Relaxed structures: Im-3m Li(100) on Pm-3m TmMg(100)

9 cells of Li(100) on 8 of TmMg(100), with [010] along [011]; the film is strained by +1.4% and +1.4% in the plane and −2.0% along its normal. The learned potential PET-MAD placed the film on the substrate, for up to three pairs of terminations. DFT then relaxed up to 6 Å on each side of the interface, with the rest of the substrate held and the rest of the film rigid, and the same atoms of each slab alone.

The interface (Li63Mg32Tm32), relaxed in r2SCAN+rVV10:
127
Lattice="7.4722 7.4722 0 -7.4722 7.4722 0 0 0 40.32" pbc="T T F"
Mg -1.868 1.868 7.307
Mg 1.868 1.868 7.307
Mg -5.604 5.605 7.307
Mg -1.868 5.605 7.307
Mg 1.868 5.604 7.307
Mg 5.604 5.605 7.307
Mg -1.868 9.341 7.307
Mg 1.868 9.341 7.307
Tm -0.002 0 9.303
Tm -3.738 3.736 9.303
Tm -0.002 3.736 9.303
Tm 3.734 3.736 9.303
Tm -3.738 7.473 9.303
Tm -0.002 7.473 9.303
Tm 3.734 7.473 9.303
Tm -0.002 11.209 9.303
Mg -1.867 1.868 11.251
Mg -5.603 5.604 11.251
Mg -1.866 5.604 11.251
Mg 1.87 5.604 11.251
Mg -5.603 9.34 11.251
Mg -1.866 9.34 11.251
Mg 1.87 9.34 11.251
Mg -1.866 13.076 11.251
Tm 0 0 13.162
Tm -3.736 3.736 13.162
Tm 0 3.736 13.162
Tm 3.736 3.736 13.162
Tm -3.736 7.472 13.162
Tm 0 7.472 13.162
Tm 3.736 7.472 13.162
Tm 0 11.208 13.162
Mg -1.868 1.868 15.03
Mg 1.868 1.868 15.03
Mg -5.604 5.604 15.03
Mg -1.868 5.604 15.03
Mg 1.868 5.604 15.03
Mg 5.604 5.604 15.03
Mg -1.868 9.34 15.03
Mg 1.868 9.34 15.03
Tm -3.736 3.76 16.949
Tm 0.021 7.464 16.949
Tm 3.716 7.464 16.948
Tm 0 11.233 16.949
Tm 0.009 3.721 16.951
Tm -3.707 7.467 16.952
Tm 7.442 7.466 16.953
Tm -3.745 11.193 16.951
Mg -1.818 5.595 18.808
Mg 5.553 5.594 18.809
Mg -5.604 5.653 18.814
Mg -5.604 9.277 18.801
Mg -1.82 9.343 18.793
Mg 5.555 9.343 18.793
Mg 1.869 9.369 18.793
Mg 1.869 5.584 18.86
Tm 0.001 3.623 20.653
Tm -3.751 3.804 20.671
Tm -3.664 7.469 20.677
Tm 0.022 7.505 20.71
Tm 3.714 7.506 20.71
Tm 7.399 7.469 20.678
Tm -3.737 11.095 20.655
Tm 0.015 11.276 20.67
Li 1.868 5.502 22.485
Li -5.605 5.73 22.596
Li -1.594 9.488 22.642
Li 5.332 9.487 22.64
Li -1.496 5.361 22.679
Li 5.238 5.364 22.675
Li -5.604 9.283 22.665
Li 1.868 9.566 23.03
Li -2.987 7.379 23.737
Li 6.724 7.382 23.74
Li 0.029 7.397 24.127
Li 3.708 7.396 24.124
Li -3.613 4.39 24.202
Li -0.122 11.864 24.204
Li -0.205 2.902 24.342
Li -3.529 10.372 24.345
Li -5.603 7.435 24.819
Li 1.869 4.958 24.996
Li -0.925 5.176 26.022
Li 4.665 5.178 26.02
Li -0.752 9.715 26.007
Li 4.493 9.714 26.005
Li 1.87 7.602 26.344
Li 1.87 12.376 26.272
Li 1.867 2.369 26.376
Li -3.093 7.462 26.411
Li 6.834 7.462 26.413
Li -0.621 2.472 27.922
Li -3.112 4.963 27.922
Li 1.869 4.963 27.922
Li -5.603 7.453 27.922
Li -0.621 7.453 27.922
Li 4.36 7.453 27.922
Li -3.112 9.944 27.922
Li 1.869 9.944 27.922
Li -0.621 12.435 27.922
Li 1.867 2.474 29.574
Li -0.624 4.965 29.574
Li 4.358 4.965 29.574
Li -3.115 7.455 29.574
Li 1.867 7.455 29.574
Li 6.848 7.455 29.574
Li -0.624 9.946 29.574
Li 4.358 9.946 29.574
Li 1.867 12.437 29.574
Li -0.625 2.479 31.204
Li -3.115 4.97 31.204
Li 1.866 4.97 31.204
Li -5.606 7.46 31.204
Li -0.625 7.46 31.204
Li 4.357 7.46 31.204
Li -3.115 9.951 31.204
Li 1.866 9.951 31.204
Li -0.625 12.442 31.204
Li 1.862 2.48 33.015
Li -0.628 4.971 33.015
Li 4.353 4.971 33.015
Li -3.119 7.462 33.015
Li 1.863 7.462 33.015
Li 6.844 7.462 33.015
Li -0.628 9.953 33.015
Li 4.353 9.953 33.015
Li 1.862 12.443 33.015

The strained slab of Im-3m Li(100) alone (Li63), relaxed in r2SCAN+rVV10:
63
Lattice="7.4722 7.4722 0 -7.4722 7.4722 0 0 0 24" pbc="T T F"
Li 1.869 2.453 6.737
Li -0.622 4.944 6.737
Li 4.359 4.944 6.737
Li -3.113 7.434 6.737
Li 1.869 7.434 6.737
Li 6.85 7.434 6.737
Li -0.622 9.925 6.737
Li 4.359 9.925 6.737
Li 1.869 12.416 6.737
Li -0.621 2.452 8.603
Li -3.112 4.943 8.603
Li 1.869 4.943 8.603
Li -5.603 7.433 8.603
Li -0.621 7.433 8.603
Li 4.36 7.433 8.603
Li -3.112 9.924 8.603
Li 1.869 9.924 8.603
Li -0.621 12.415 8.603
Li 1.87 2.451 10.355
Li -0.62 4.941 10.355
Li 4.361 4.941 10.355
Li -3.111 7.432 10.355
Li 1.87 7.432 10.355
Li 6.852 7.432 10.355
Li -0.62 9.923 10.355
Li 4.361 9.923 10.355
Li 1.87 12.414 10.355
Li -0.62 2.449 12.002
Li -3.11 4.94 12.002
Li 1.871 4.94 12.002
Li -5.601 7.431 12.002
Li -0.62 7.431 12.002
Li 4.362 7.431 12.002
Li -3.11 9.922 12.002
Li 1.871 9.921 12.002
Li -0.62 12.412 12.002
Li 1.869 2.451 13.654
Li -0.622 4.942 13.654
Li 4.359 4.942 13.654
Li -3.113 7.433 13.654
Li 1.869 7.433 13.654
Li 6.85 7.433 13.654
Li -0.622 9.924 13.654
Li 4.359 9.924 13.654
Li 1.869 12.414 13.654
Li -0.623 2.456 15.284
Li -3.114 4.947 15.284
Li 1.868 4.947 15.284
Li -5.604 7.438 15.284
Li -0.623 7.438 15.284
Li 4.359 7.438 15.284
Li -3.114 9.929 15.284
Li 1.868 9.929 15.284
Li -0.623 12.419 15.284
Li 1.864 2.458 17.094
Li -0.626 4.949 17.094
Li 4.355 4.949 17.094
Li -3.117 7.44 17.094
Li 1.864 7.44 17.094
Li 6.846 7.439 17.094
Li -0.626 9.93 17.094
Li 4.355 9.93 17.094
Li 1.864 12.421 17.094

The interface (Li63Mg32Tm32), relaxed in r2SCAN+rVV10:
127
Lattice="7.4722 7.4722 0 -7.4722 7.4722 0 0 0 38.4" pbc="T T F"
Tm -0.003 0.002 6.567
Tm -3.739 3.739 6.567
Tm -0.003 3.739 6.567
Tm 3.733 3.738 6.567
Tm -3.739 7.475 6.567
Tm -0.003 7.475 6.567
Tm 3.733 7.475 6.567
Tm -0.003 11.211 6.567
Mg -1.869 1.872 8.447
Mg 1.867 1.871 8.447
Mg -5.605 5.608 8.447
Mg -1.869 5.608 8.447
Mg 1.867 5.608 8.447
Mg 5.603 5.608 8.447
Mg -1.869 9.344 8.447
Mg 1.867 9.344 8.447
Tm -0.006 3.738 10.381
Tm 3.73 3.738 10.381
Tm -3.742 7.474 10.381
Tm -0.006 7.474 10.381
Tm 3.73 7.474 10.381
Tm 7.466 7.474 10.381
Tm -0.006 11.21 10.381
Tm 3.73 11.21 10.381
Mg -1.868 1.868 12.323
Mg 1.868 1.868 12.323
Mg -5.604 5.604 12.323
Mg -1.868 5.604 12.323
Mg 1.868 5.604 12.323
Mg 5.604 5.604 12.323
Mg -1.868 9.34 12.323
Mg 1.868 9.34 12.323
Tm 0 0 14.191
Tm -3.736 3.736 14.191
Tm 0 3.736 14.191
Tm 3.736 3.736 14.191
Tm -3.736 7.472 14.191
Tm 0 7.472 14.191
Tm 3.736 7.472 14.191
Tm 0 11.208 14.191
Mg 1.809 1.833 16.073
Mg -5.616 5.621 16.066
Mg -1.855 5.621 16.066
Mg 1.866 5.612 16.053
Mg 5.607 5.611 16.053
Mg -1.807 9.305 16.073
Mg 1.867 9.335 16.093
Mg 5.607 9.335 16.093
Tm -3.735 11.146 17.805
Tm -0.015 3.778 17.927
Tm -3.735 7.466 17.882
Tm 0.018 11.25 17.928
Tm -3.734 3.766 17.968
Tm 0.059 7.432 18.012
Tm 3.738 7.448 17.957
Tm 7.416 7.431 18.012
Mg 1.862 1.893 19.838
Mg -1.859 9.367 19.839
Mg 2.073 5.377 19.944
Mg -2.07 12.847 19.945
Mg -1.852 1.933 19.953
Mg -5.541 5.68 19.97
Mg -1.925 5.679 19.97
Mg 1.858 9.404 19.952
Li 3.74 7.622 21.242
Li -0.149 3.843 21.345
Li 0.159 11.314 21.341
Li -3.733 7.55 21.412
Li 0.499 7.07 21.466
Li 6.981 7.068 21.464
Li -3.737 10.966 21.612
Li -3.731 3.842 21.769
Li 1.139 1.464 22.543
Li -1.131 8.938 22.543
Li -1.786 1.789 23.132
Li 1.795 9.266 23.132
Li -5.774 6.01 23.182
Li -1.688 6.012 23.183
Li 3.737 6.268 23.498
Li -1.469 11.715 23.541
Li 1.475 4.237 23.554
Li -3.732 9.084 23.86
Li 1.05 6.761 24.944
Li 6.428 6.758 24.945
Li -1.224 3.897 25.143
Li 1.229 11.371 25.143
Li -3.731 6.451 25.236
Li 1.163 1.515 25.317
Li -1.152 8.991 25.316
Li 3.74 8.97 25.264
Li 3.744 3.998 25.427
Li -1.241 1.519 26.918
Li -3.731 4.01 26.918
Li 1.25 4.01 26.918
Li -6.222 6.501 26.918
Li -1.241 6.501 26.918
Li 3.741 6.501 26.918
Li -3.732 8.991 26.918
Li 1.25 8.991 26.918
Li -1.241 11.482 26.918
Li 1.248 1.521 28.571
Li -1.243 4.012 28.571
Li 3.738 4.012 28.571
Li -3.734 6.503 28.571
Li 1.248 6.503 28.571
Li 6.229 6.503 28.571
Li -1.243 8.993 28.571
Li 3.738 8.993 28.571
Li 1.248 11.484 28.571
Li -1.244 1.526 30.2
Li -3.735 4.017 30.2
Li 1.247 4.017 30.2
Li -6.225 6.508 30.2
Li -1.244 6.508 30.2
Li 3.737 6.508 30.2
Li -3.735 8.998 30.2
Li 1.247 8.998 30.2
Li -1.244 11.489 30.2
Li 1.243 1.528 32.011
Li -1.248 4.019 32.011
Li 3.734 4.019 32.011
Li -3.738 6.509 32.011
Li 1.243 6.509 32.011
Li 6.225 6.509 32.011
Li -1.248 9 32.011
Li 3.734 9 32.011
Li 1.243 11.491 32.011
